Relaxed surfaces of Mo2O5 (Pmmn)

Miller indices refer to the conventional cell with roughly a = 12.0 Å, b = 3.8 Å, c = 4.1 Å. A slab's termination, or an adsorbate's site, needn't be the most stable one. Unless it was free, the lattice is the bulk crystal's, which may come from another functional.

A (001) slab with O2H added as an adsorbate (1 H, 16 Mo and 42 O atoms, net moment 1 μB), relaxed in r2SCAN+U with the first 20 atoms held:
59
Lattice="7.7503 0 0 0 12.207 0 0 0 22.923" pbc="T T F"
O 0.964 7.203 5.888
O 4.835 7.204 5.888
O 0.964 11.113 5.888
O 4.837 11.111 5.89
Mo 0.962 7.271 7.542
Mo 4.836 7.271 7.542
Mo 0.963 11.045 7.542
Mo 4.837 11.045 7.544
O 0.96 9.158 7.885
O 4.837 9.158 7.888
O 2.899 6.84 8.02
O 6.775 6.838 8.016
O 2.9 11.476 8.02
O 6.775 11.477 8.017
O 0.963 0.882 8.12
O 4.837 0.882 8.12
O 2.899 3.054 8.103
O 6.774 3.055 8.101
O 0.963 5.227 8.121
O 4.837 5.227 8.121
Mo 2.898 4.89 8.646
Mo 6.779 4.891 8.642
Mo 2.893 1.217 8.658
Mo 6.778 1.216 8.655
O 0.98 7.33 10.034
O 4.865 7.344 10.043
O 4.833 11.052 10.025
O 2.843 1.233 10.338
O 6.814 1.24 10.333
O 2.897 4.886 10.331
O 6.798 4.903 10.326
O 0.836 10.902 10.697
Mo 1.001 7.301 11.729
Mo 4.871 7.382 11.728
Mo 4.836 11.13 11.712
O 4.817 0.879 12.241
O 3.026 6.987 12.179
O 6.713 7.005 12.187
O 4.85 9.131 12.156
O 4.866 5.403 12.347
O 0.994 5.4 12.433
Mo 1 10.909 12.396
O 3.01 11.401 12.392
O 6.609 11.419 12.375
O 2.887 3.107 12.547
O 6.834 3.111 12.482
O 0.964 0.795 12.598
O 1.054 8.902 12.571
Mo 6.791 4.961 12.847
Mo 2.91 1.226 12.893
Mo 6.746 1.229 12.889
Mo 2.945 4.973 12.864
O 0.221 10.843 14.242
O 6.561 1.283 14.531
O 2.986 5.101 14.514
O 6.746 5.058 14.5
O 3.008 1.137 14.554
O 1.592 10.639 14.632
H 1.845 11.499 15.019

A (001) slab with O2H added as an adsorbate (1 H, 16 Mo and 42 O atoms, net moment 1 μB), relaxed in r2SCAN+U with the first 20 atoms held:
59
Lattice="7.7503 0 0 0 12.207 0 0 0 22.923" pbc="T T F"
O 0.964 7.203 5.888
O 4.835 7.204 5.888
O 0.964 11.113 5.888
O 4.837 11.111 5.89
Mo 0.962 7.271 7.542
Mo 4.836 7.271 7.542
Mo 0.963 11.045 7.542
Mo 4.837 11.045 7.544
O 0.96 9.158 7.885
O 4.837 9.158 7.888
O 2.899 6.84 8.02
O 6.775 6.838 8.016
O 2.9 11.476 8.02
O 6.775 11.477 8.017
O 0.963 0.882 8.12
O 4.837 0.882 8.12
O 2.899 3.054 8.103
O 6.774 3.055 8.101
O 0.963 5.227 8.121
O 4.837 5.227 8.121
Mo 2.9 4.891 8.642
Mo 6.778 4.892 8.643
Mo 2.895 1.215 8.659
Mo 6.778 1.215 8.651
O 0.986 7.314 10.021
O 4.853 7.315 10.017
O 4.827 11.017 9.989
O 2.856 1.261 10.344
O 6.811 1.254 10.33
O 2.902 4.872 10.331
O 6.793 4.903 10.33
O 0.874 10.98 10.62
Mo 1.004 7.283 11.715
Mo 4.868 7.344 11.697
Mo 4.857 11.058 11.679
O 4.822 0.859 12.238
O 2.955 6.942 12.239
O 6.79 6.957 12.224
O 4.863 9.176 12.167
Mo 1.001 10.904 12.325
O 6.646 11.431 12.299
O 6.835 3.111 12.442
O 4.812 5.368 12.399
O 3.015 11.401 12.38
O 2.921 3.148 12.519
O 1.062 5.355 12.466
O 1.05 8.945 12.451
O 0.998 0.814 12.567
Mo 2.937 1.166 12.84
Mo 6.757 1.216 12.838
Mo 2.949 4.921 12.824
Mo 6.799 4.956 12.843
O 0.218 10.866 14.173
O 3.048 1.159 14.501
O 6.574 1.264 14.481
O 2.982 5.015 14.483
O 6.762 5.053 14.494
O 1.575 10.605 14.59
H 1.83 11.442 15.016

A (001) slab with O2H added as an adsorbate (1 H, 16 Mo and 42 O atoms, net moment 1 μB), relaxed in r2SCAN+U with the first 20 atoms held:
59
Lattice="7.7503 0 0 0 12.207 0 0 0 22.923" pbc="T T F"
O 0.964 7.203 5.888
O 4.835 7.204 5.888
O 0.964 11.113 5.888
O 4.837 11.111 5.89
Mo 0.962 7.271 7.542
Mo 4.836 7.271 7.542
Mo 0.963 11.045 7.542
Mo 4.837 11.045 7.544
O 0.96 9.158 7.885
O 4.837 9.158 7.888
O 2.899 6.84 8.02
O 6.775 6.838 8.016
O 2.9 11.476 8.02
O 6.775 11.477 8.017
O 0.963 0.882 8.12
O 4.837 0.882 8.12
O 2.899 3.054 8.103
O 6.774 3.055 8.101
O 0.963 5.227 8.121
O 4.837 5.227 8.121
Mo 6.777 1.217 8.649
Mo 2.9 4.892 8.643
Mo 6.777 4.892 8.644
Mo 2.897 1.216 8.658
O 0.966 7.311 10.008
O 4.861 7.333 10.027
O 4.853 11.032 10.02
O 2.878 1.24 10.343
O 6.792 1.268 10.33
O 2.903 4.889 10.328
O 6.784 4.885 10.332
O 0.844 11.037 10.613
Mo 0.996 7.276 11.698
Mo 4.855 7.355 11.707
Mo 4.857 11.071 11.708
O 2.939 6.968 12.224
O 4.857 9.198 12.193
O 4.878 0.877 12.314
O 6.787 6.98 12.266
Mo 1.02 10.897 12.309
O 3.004 11.426 12.349
O 6.652 11.463 12.342
O 0.97 5.35 12.409
O 4.868 5.395 12.373
O 1.055 8.97 12.398
O 0.91 0.891 12.53
O 2.919 3.104 12.498
O 6.776 3.055 12.458
Mo 2.93 1.229 12.847
Mo 6.789 1.264 12.806
Mo 6.78 5.002 12.834
Mo 2.932 4.975 12.856
O 0.319 10.934 14.183
O 2.976 1.132 14.507
O 6.641 1.275 14.461
O 6.765 5.006 14.488
O 2.949 5.069 14.509
O 1.634 10.499 14.588
H 1.994 11.298 15.012

A (001) slab with O2H added as an adsorbate (1 H, 16 Mo and 42 O atoms, net moment 1 μB), relaxed in r2SCAN+U with the first 20 atoms held:
59
Lattice="7.7503 0 0 0 12.207 0 0 0 22.923" pbc="T T F"
O 0.964 7.203 5.888
O 4.835 7.204 5.888
O 0.964 11.113 5.888
O 4.837 11.111 5.89
Mo 0.962 7.271 7.542
Mo 4.836 7.271 7.542
Mo 0.963 11.045 7.542
Mo 4.837 11.045 7.544
O 0.96 9.158 7.885
O 4.837 9.158 7.888
O 2.899 6.84 8.02
O 6.775 6.838 8.016
O 2.9 11.476 8.02
O 6.775 11.477 8.017
O 0.963 0.882 8.12
O 4.837 0.882 8.12
O 2.899 3.054 8.103
O 6.774 3.055 8.101
O 0.963 5.227 8.121
O 4.837 5.227 8.121
Mo 2.898 4.889 8.646
Mo 6.773 4.89 8.644
Mo 2.898 1.218 8.657
Mo 6.775 1.217 8.655
O 0.95 7.26 9.999
O 4.825 7.344 10.051
O 4.847 11.034 10.08
O 2.896 1.278 10.335
O 6.771 1.251 10.335
O 2.902 4.896 10.332
O 6.756 4.898 10.329
O 1.033 11.022 10.38
Mo 0.942 7.325 11.691
Mo 4.817 7.382 11.726
Mo 4.815 11.089 11.763
O 0.908 9.017 12.069
Mo 0.911 11.112 12.094
O 2.817 7.028 12.188
O 6.809 7.016 12.193
O 4.821 9.196 12.271
O 2.963 11.461 12.303
O 4.831 0.851 12.361
O 0.937 5.394 12.398
O 4.813 5.467 12.421
O 6.692 11.444 12.393
O 0.937 0.897 12.453
O 6.727 3.146 12.542
O 2.902 3.14 12.551
Mo 2.908 1.248 12.895
Mo 6.733 1.269 12.92
Mo 2.879 5.001 12.877
Mo 6.746 5.005 12.882
O 1.1 10.687 13.999
O 2.951 1.181 14.549
O 2.88 5.13 14.529
O 6.749 5.126 14.534
O 2.032 9.754 14.506
O 6.692 1.237 14.574
H 1.901 9.876 15.456

A (001) slab with O2H added as an adsorbate (1 H, 16 Mo and 42 O atoms, net moment 1 μB), relaxed in r2SCAN+U with the first 20 atoms held:
59
Lattice="7.7503 0 0 0 12.207 0 0 0 22.923" pbc="T T F"
O 0.964 7.203 5.888
O 4.835 7.204 5.888
O 0.964 11.113 5.888
O 4.837 11.111 5.89
Mo 0.962 7.271 7.542
Mo 4.836 7.271 7.542
Mo 0.963 11.045 7.542
Mo 4.837 11.045 7.544
O 0.96 9.158 7.885
O 4.837 9.158 7.888
O 2.899 6.84 8.02
O 6.775 6.838 8.016
O 2.9 11.476 8.02
O 6.775 11.477 8.017
O 0.963 0.882 8.12
O 4.837 0.882 8.12
O 2.899 3.054 8.103
O 6.774 3.055 8.101
O 0.963 5.227 8.121
O 4.837 5.227 8.121
Mo 2.898 1.217 8.648
Mo 2.897 4.892 8.647
Mo 6.775 4.893 8.641
Mo 6.774 1.216 8.654
O 0.959 7.271 9.976
O 4.819 7.348 10.032
O 4.836 11.039 10.053
O 6.758 1.241 10.338
O 2.905 1.281 10.331
O 2.895 4.879 10.337
O 6.768 4.901 10.326
O 1.028 11.043 10.371
Mo 0.934 7.301 11.665
Mo 4.825 7.372 11.712
Mo 4.803 11.071 11.737
Mo 0.904 10.988 12.093
O 6.75 6.994 12.221
O 0.892 9.045 12.209
O 4.815 9.206 12.226
O 2.883 7.001 12.256
O 2.954 11.458 12.281
O 4.764 0.849 12.38
O 0.987 0.936 12.404
O 0.958 5.365 12.404
O 4.807 5.422 12.379
O 6.68 11.435 12.366
O 2.905 3.064 12.502
O 6.727 3.122 12.476
Mo 2.846 1.27 12.789
Mo 2.891 5.03 12.837
Mo 6.749 4.99 12.844
Mo 6.73 1.25 12.859
O 1.091 10.918 14.054
O 2.887 1.201 14.45
O 6.714 1.23 14.511
O 2.902 5.053 14.492
O 6.738 5.076 14.499
O 2.141 10.293 14.763
H 1.961 10.608 15.659

A (001) slab with O2H added as an adsorbate (1 H, 16 Mo and 42 O atoms, net moment 1 μB), relaxed in r2SCAN+U with the first 20 atoms held:
59
Lattice="7.7503 0 0 0 12.207 0 0 0 22.923" pbc="T T F"
O 0.964 7.203 5.888
O 4.835 7.204 5.888
O 0.964 11.113 5.888
O 4.837 11.111 5.89
Mo 0.962 7.271 7.542
Mo 4.836 7.271 7.542
Mo 0.963 11.045 7.542
Mo 4.837 11.045 7.544
O 0.96 9.158 7.885
O 4.837 9.158 7.888
O 2.899 6.84 8.02
O 6.775 6.838 8.016
O 2.9 11.476 8.02
O 6.775 11.477 8.017
O 0.963 0.882 8.12
O 4.837 0.882 8.12
O 2.899 3.054 8.103
O 6.774 3.055 8.101
O 0.963 5.227 8.121
O 4.837 5.227 8.121
Mo 2.894 4.892 8.647
Mo 6.776 4.893 8.645
Mo 2.897 1.219 8.655
Mo 6.776 1.219 8.651
O 0.949 7.276 10.021
O 4.814 7.333 10.042
O 4.86 11.027 10.082
O 6.773 1.248 10.333
O 2.893 1.272 10.336
O 2.88 4.9 10.332
O 6.774 4.904 10.329
O 1.042 11.005 10.343
Mo 0.929 7.326 11.709
Mo 4.809 7.316 11.719
Mo 4.816 11.025 11.773
Mo 0.894 11.03 12.06
O 4.826 9.255 12.212
O 3.041 11.412 12.218
O 4.828 0.834 12.323
O 4.808 5.411 12.349
O 2.898 7.025 12.255
O 6.717 7.016 12.252
O 0.871 9.069 12.259
O 6.629 11.405 12.321
O 0.926 0.872 12.409
O 2.859 3.13 12.533
O 6.752 3.141 12.525
O 0.933 5.409 12.462
Mo 2.887 1.251 12.833
Mo 6.738 1.272 12.865
Mo 2.872 5.002 12.887
Mo 6.743 5.007 12.892
O 1.184 10.957 14.009
O 2.968 1.149 14.483
O 6.681 1.209 14.518
O 2.934 5.085 14.54
O 6.685 5.089 14.545
O 2.002 10.034 14.69
H 2.137 10.505 15.526

A (001) slab with O2H added as an adsorbate (1 H, 16 Mo and 42 O atoms, net moment 1 μB), relaxed in r2SCAN+U with the first 20 atoms held:
59
Lattice="7.7503 0 0 0 12.207 0 0 0 22.923" pbc="T T F"
O 0.964 7.203 5.888
O 4.835 7.204 5.888
O 0.964 11.113 5.888
O 4.837 11.111 5.89
Mo 0.962 7.271 7.542
Mo 4.836 7.271 7.542
Mo 0.963 11.045 7.542
Mo 4.837 11.045 7.544
O 0.96 9.158 7.885
O 4.837 9.158 7.888
O 2.899 6.84 8.02
O 6.775 6.838 8.016
O 2.9 11.476 8.02
O 6.775 11.477 8.017
O 0.963 0.882 8.12
O 4.837 0.882 8.12
O 2.899 3.054 8.103
O 6.774 3.055 8.101
O 0.963 5.227 8.121
O 4.837 5.227 8.121
Mo 2.894 4.891 8.645
Mo 6.776 4.891 8.643
Mo 2.896 1.218 8.656
Mo 6.777 1.217 8.655
O 0.947 7.294 9.996
O 4.812 7.373 10.046
O 4.859 11.065 10.068
O 6.794 1.232 10.336
O 2.878 1.26 10.336
O 2.879 4.897 10.33
O 6.774 4.898 10.328
O 1.065 10.905 10.514
Mo 0.926 7.323 11.69
Mo 4.802 7.403 11.731
Mo 4.824 11.14 11.751
O 2.953 7.022 12.176
O 6.651 7.013 12.17
O 4.812 9.145 12.186
Mo 0.905 10.999 12.222
O 4.836 0.877 12.301
O 3.012 11.433 12.345
O 0.93 5.421 12.438
O 4.804 5.434 12.351
O 0.875 8.972 12.414
O 6.666 11.414 12.447
O 0.935 0.847 12.5
O 2.852 3.129 12.528
O 6.768 3.139 12.527
Mo 2.895 1.24 12.885
Mo 6.748 1.263 12.916
Mo 2.879 4.991 12.857
Mo 6.731 4.999 12.859
O 1.208 10.853 14.148
O 3.003 1.202 14.538
O 2.924 5.112 14.509
O 6.685 5.121 14.511
O 6.651 1.255 14.568
O 2.128 9.995 14.782
H 2.197 10.42 15.651

A (001) slab with O2H added as an adsorbate (1 H, 16 Mo and 42 O atoms, net moment 1 μB), relaxed in r2SCAN+U with the first 20 atoms held:
59
Lattice="7.7503 0 0 0 12.207 0 0 0 22.923" pbc="T T F"
O 0.964 7.203 5.888
O 4.835 7.204 5.888
O 0.964 11.113 5.888
O 4.837 11.111 5.89
Mo 0.962 7.271 7.542
Mo 4.836 7.271 7.542
Mo 0.963 11.045 7.542
Mo 4.837 11.045 7.544
O 0.96 9.158 7.885
O 4.837 9.158 7.888
O 2.899 6.84 8.02
O 6.775 6.838 8.016
O 2.9 11.476 8.02
O 6.775 11.477 8.017
O 0.963 0.882 8.12
O 4.837 0.882 8.12
O 2.899 3.054 8.103
O 6.774 3.055 8.101
O 0.963 5.227 8.121
O 4.837 5.227 8.121
Mo 2.901 4.892 8.649
Mo 6.778 4.893 8.639
Mo 2.896 1.217 8.653
Mo 6.776 1.216 8.655
O 0.988 7.316 10.014
O 4.855 7.328 10.021
O 4.827 11.028 10.008
O 2.87 1.259 10.337
O 6.785 1.252 10.336
O 2.907 4.871 10.337
O 6.793 4.906 10.322
O 0.859 11.04 10.609
Mo 0.99 7.281 11.705
Mo 4.881 7.352 11.701
Mo 4.847 11.064 11.698
O 6.797 6.977 12.229
O 4.867 9.193 12.183
O 4.772 0.873 12.301
O 2.952 6.978 12.262
Mo 1.035 10.898 12.305
O 6.641 11.446 12.324
O 6.812 3.103 12.434
O 1.014 5.358 12.416
O 4.86 5.393 12.37
O 1.041 8.971 12.417
O 3.005 11.428 12.358
O 1.052 0.891 12.531
O 2.939 3.06 12.53
Mo 6.747 1.223 12.841
Mo 2.9 1.275 12.809
Mo 6.8 4.958 12.837
Mo 2.952 5.029 12.86
O 0.317 10.984 14.168
O 2.997 1.16 14.476
O 6.602 1.277 14.485
O 6.775 5.024 14.492
O 2.971 5.062 14.514
O 1.63 10.559 14.591
H 1.993 11.371 14.988

A (001) slab with O2H added as an adsorbate (1 H, 16 Mo and 42 O atoms, net moment 1 μB), relaxed in r2SCAN+U with the first 20 atoms held:
59
Lattice="7.7503 0 0 0 12.207 0 0 0 22.923" pbc="T T F"
O 0.964 7.203 5.888
O 4.835 7.204 5.888
O 0.964 11.113 5.888
O 4.837 11.111 5.89
Mo 0.962 7.271 7.542
Mo 4.836 7.271 7.542
Mo 0.963 11.045 7.542
Mo 4.837 11.045 7.544
O 0.96 9.158 7.885
O 4.837 9.158 7.888
O 2.899 6.84 8.02
O 6.775 6.838 8.016
O 2.9 11.476 8.02
O 6.775 11.477 8.017
O 0.963 0.882 8.12
O 4.837 0.882 8.12
O 2.899 3.054 8.103
O 6.774 3.055 8.101
O 0.963 5.227 8.121
O 4.837 5.227 8.121
Mo 2.898 1.217 8.648
Mo 2.897 4.892 8.647
Mo 6.775 4.893 8.64
Mo 6.774 1.215 8.655
O 0.958 7.274 9.98
O 4.816 7.345 10.033
O 4.839 11.038 10.051
O 6.757 1.238 10.338
O 2.905 1.282 10.33
O 2.894 4.879 10.337
O 6.767 4.901 10.325
O 1.035 11.047 10.385
Mo 0.93 7.297 11.668
Mo 4.821 7.368 11.712
Mo 4.802 11.068 11.736
Mo 0.898 10.978 12.104
O 6.745 6.99 12.221
O 0.885 9.038 12.227
O 4.811 9.203 12.224
O 2.879 6.997 12.259
O 2.956 11.458 12.274
O 4.763 0.848 12.376
O 0.985 0.937 12.399
O 0.955 5.362 12.404
O 4.803 5.418 12.379
O 6.677 11.427 12.374
O 2.904 3.06 12.497
O 6.726 3.12 12.472
Mo 2.842 1.266 12.783
Mo 2.889 5.025 12.837
Mo 6.745 4.986 12.844
Mo 6.729 1.248 12.857
O 1.122 10.946 14.058
O 2.884 1.197 14.445
O 6.714 1.232 14.509
O 2.899 5.044 14.492
O 6.737 5.07 14.499
O 2.198 10.397 14.784
H 2.158 10.926 15.593

A (001) slab (16 Mo and 40 O atoms), relaxed in r2SCAN+U with the first 20 atoms held:
56
Lattice="7.7503 0 0 0 12.207 0 0 0 22.923" pbc="T T F"
O 0.964 7.203 5.888
O 4.835 7.204 5.888
O 0.964 11.113 5.888
O 4.837 11.111 5.89
Mo 0.962 7.271 7.542
Mo 4.836 7.271 7.542
Mo 0.963 11.045 7.542
Mo 4.837 11.045 7.544
O 0.96 9.158 7.885
O 4.837 9.158 7.888
O 2.899 6.84 8.02
O 6.775 6.838 8.016
O 2.9 11.476 8.02
O 6.775 11.477 8.017
O 0.963 0.882 8.12
O 4.837 0.882 8.12
O 2.899 3.054 8.103
O 6.774 3.055 8.101
O 0.963 5.227 8.121
O 4.837 5.227 8.121
Mo 6.775 1.217 8.649
Mo 6.775 4.892 8.649
Mo 2.9 1.217 8.65
Mo 2.899 4.892 8.651
O 0.961 7.325 10.091
O 4.838 7.325 10.089
O 0.962 10.992 10.092
O 4.838 10.993 10.089
O 2.899 1.221 10.333
O 6.776 1.221 10.331
O 2.898 4.889 10.334
O 6.776 4.89 10.332
Mo 0.962 7.322 11.774
Mo 4.837 7.322 11.772
Mo 0.963 10.996 11.774
Mo 4.838 10.996 11.772
O 2.9 6.987 12.302
O 6.774 6.987 12.303
O 0.962 9.159 12.323
O 4.837 9.159 12.319
O 2.901 11.331 12.303
O 6.775 11.331 12.302
O 0.963 0.736 12.406
O 4.838 0.738 12.402
O 0.962 5.374 12.406
O 4.837 5.373 12.401
O 2.899 3.055 12.534
O 6.776 3.055 12.534
Mo 2.901 1.169 12.88
Mo 6.775 1.169 12.879
Mo 2.901 4.942 12.879
Mo 6.774 4.942 12.879
O 2.904 1.103 14.534
O 6.772 1.102 14.533
O 2.904 5.009 14.533
O 6.77 5.009 14.534
